Computed properties of BaSrHgP2 (Cmc21)

This crystal was derived from BaSrZnP2 (Cmc21; itself a constructed crystal) by replacing Zn by Hg.

How was it computed?
VASP relaxed the cell in r2SCAN, with PBE PAW potentials (P, Sr_sv, Ba_sv_GW, Hg), a 520 eV cutoff, Gaussian smearing of 0.1 eV. That geometry also served for the hybrid HSE06 (VASP). A copy was also relaxed with PBEsol (Quantum ESPRESSO).

Computing times, on virtual CPUs of a shared Intel Xeon server
Method | k-points | One run
r2SCAN (VASP) | 7×4×7 | not given
r2SCAN (GPAW) | 7×4×7 | 11 min on 8 CPUs
PBEsol (Quantum ESPRESSO) | 7×4×7 | not given
GLLB-SC (GPAW) | 7×4×7 | 9.7 min on 2 CPUs
LMBJ (VASP) | 7×4×7 | not given
HSE06 (VASP) | 4×2×4 | not given
PBE0 (VASP) | 4×2×4 | not given
One run is the wall time to compute the 10-atom cell from scratch, at fixed geometry with those k-points, plus any analysis of its bands, orbitals and charges, which differs between methods.

Spin-orbit coupling is left out of the properties listed below, though the crystal holds Hg. The formation energy's elemental references include orthorhombic P.

Where are the atoms?
data_BaSrHgP2
_symmetry_space_group_name_H-M 'Cmc21'
_symmetry_Int_Tables_number 36
_cell_length_a 4.422
_cell_length_b 17.264
_cell_length_c 7.496
_cell_angle_alpha 90
_cell_angle_beta 90
_cell_angle_gamma 90
loop_
_atom_site_label
_atom_site_fract_x
_atom_site_fract_y
_atom_site_fract_z
P1 0 0.1682 0.4189
P2 0 0.4407 0.4585
Hg1 0 0.596 0.3238
Sr1 0 0.031 0.6651
Ba1 0 0.2023 0.9985

What does the calculation predict?
Method | Band gap (eV) | Formation energy (eV/atom) | Volume per atom (Å³) | Harmonic-mean electron mass (m_e)
r2SCAN | 0.69 | −1.016 | 28.61 | 0.189
HSE06 | 1.04 | n/a | n/a | n/a
PBEsol | 0.40 | −0.902 | 27.47 | 0.152

In r2SCAN the gap is direct; the valence edge is mainly P p. PBE0 typically makes a semiconductor's gap 0.5 eV too wide. The hybrid PBE0 in the program VASP disagrees on the band gap, giving 1.61 eV.

What is known of its stability?
At 0 K, the machine-learned potential SevenNet-l3i5 finds no imaginary vibration in a supercell of 80 atoms.